Relaxed point defects in NaAgO (I4/mmm)

Each is one defect in a periodic cell, named by the atoms that it adds and removes. Nearby atoms may have rearranged, and its site needn't be the most stable one. Unless it was free, the lattice is the bulk crystal's, which may come from another functional.

One O vacancy (Ag24Na24O23), relaxed in HSE06:
71
Lattice="0 -9.5241 -4.6167 -9.5241 -9.5241 -9.2333 0 9.5241 -9.2333" pbc="T T T"
Ag -8.035 -8.013 -20.797
Ag -6.27 -6.251 -18.449
O -7.703 -4.761 -18.444
Ag -6.268 -3.272 -18.45
O -6.622 -9.531 -16.159
Ag -8.055 -8.043 -16.156
Na -8.06 -4.761 -16.157
Ag -8.056 -1.478 -16.161
Na -4.777 -1.479 -16.16
O -6.62 0.008 -16.16
Ag -8.037 -11.033 -16.137
Ag -6.269 -6.252 -13.864
Ag -3.29 -6.248 -13.853
O -7.703 -4.761 -13.873
Ag -6.265 -3.274 -13.867
Ag -3.287 -3.27 -13.856
O -4.777 -1.839 -13.853
Na -6.258 -9.547 -13.848
O -4.777 -7.68 -13.849
Na -6.273 -0.001 -13.85
Na -3.29 0.002 -13.848
O -4.78 1.842 -13.849
Ag -3.299 3.279 -13.847
Ag -8.037 -11.025 -11.564
Na -4.783 -11.03 -11.555
Na -8.013 -4.765 -11.597
O -0.003 2.946 -11.564
Na -8.008 -14.285 -11.489
O -6.624 -9.523 -11.542
Ag -8.039 -8.021 -11.524
Na -4.778 -8.021 -11.531
Na -1.526 -4.762 -11.537
Na -4.782 -1.514 -11.528
Ag -1.504 -1.48 -11.543
O -2.928 0.015 -11.544
Na -4.78 1.484 -11.537
Ag -1.494 1.501 -11.536
Na -1.511 4.763 -11.536
O -4.777 -11.367 -9.231
Na -6.258 -9.5 -9.237
Na -3.29 -9.515 -9.238
O -4.784 -7.691 -9.235
Ag -3.304 -6.26 -9.234
Ag -6.29 -6.095 -9.237
O -1.873 -4.76 -9.233
Ag -6.288 -3.438 -9.229
Ag -3.307 -3.263 -9.234
Na -0.029 -3.269 -9.236
O -4.791 -1.836 -9.235
Na -3.294 -0.011 -9.232
Na -0.02 3.267 -9.229
O -1.855 4.764 -9.237
Na -0.017 6.259 -9.23
O -2.918 -9.526 -6.92
Na -4.78 -8.008 -6.941
Ag -1.492 -8.032 -6.931
O -0.006 -6.584 -6.905
Na -1.525 -4.764 -6.937
O -0.002 -2.947 -6.901
Ag -1.496 -1.504 -6.932
O -2.925 -0.016 -6.928
Ag -1.501 1.477 -6.927
O -0.02 2.917 -6.925
O -0.019 6.61 -6.926
Na -0.136 -6.364 -4.619
O -1.852 -4.763 -4.616
Ag -3.296 -3.278 -4.615
Na -0.138 -3.16 -4.618
Na -0.031 3.27 -4.621
O -0.002 -2.94 -2.332
Ag -1.491 -1.495 -2.3
